Relaxed crystal structures

K2AgAuO4 (Amm2), relaxed in r2SCAN:
{"group": "Amm2", "cell": {"a": 5.957, "b": 4.199, "c": 12.067}, "sites": [["Ag", "2a", 0, 0, 0.003], ["Au", "2b", 0.5, 0, -0.0028], ["K", "2a", 0, 0, 0.2921], ["K", "2b", 0.5, 0, 0.7072], ["O", "4c", 0.2544, 0, 0.1113], ["O", "4c", 0.2428, 0, 0.8891]]}

KNaAg2O4 (Pmmn), relaxed in r2SCAN:
{"group": "Pmmn", "origin": 2, "cell": {"a": 3.771, "b": 5.856, "c": 11.804}, "sites": [["K", "2a", 0.25, 0.25, -0.0368], ["Na", "2b", 0.25, 0.75, 0.5334], ["Ag", "2a", 0.25, 0.25, 0.2607], ["Ag", "2b", 0.25, 0.75, 0.2671], ["O", "4e", 0.25, -0.0057, 0.149], ["O", "4e", 0.25, 0.0077, 0.3795]]}

K2AgAuO4 (Immm), relaxed in r2SCAN:
{"group": "Immm", "cell": {"a": 4.166, "b": 12.134, "c": 5.952}, "sites": [["Au", "2a", 0, 0, 0], ["Ag", "2c", 0.5, 0.5, 0], ["K", "4g", 0, 0.2903, 0], ["O", "8l", 0, 0.1105, 0.2534]]}

K2AgCuO4 (Amm2), relaxed in r2SCAN:
{"group": "Amm2", "cell": {"a": 5.686, "b": 4.315, "c": 11.82}, "sites": [["Ag", "2a", 0, 0, 0.003], ["Cu", "2b", 0.5, 0, -0.0023], ["K", "2a", 0, 0, 0.295], ["K", "2b", 0.5, 0, 0.7015], ["O", "4c", 0.2735, 0, 0.1078], ["O", "4c", 0.2634, 0, 0.8927]]}

K2AgCuO4 (Immm), relaxed in r2SCAN:
{"group": "Immm", "cell": {"a": 4.258, "b": 11.96, "c": 5.673}, "sites": [["Cu", "2a", 0, 0, 0], ["Ag", "2c", 0.5, 0.5, 0], ["K", "4g", 0, 0.2962, 0], ["O", "8l", 0, 0.1066, 0.233]]}
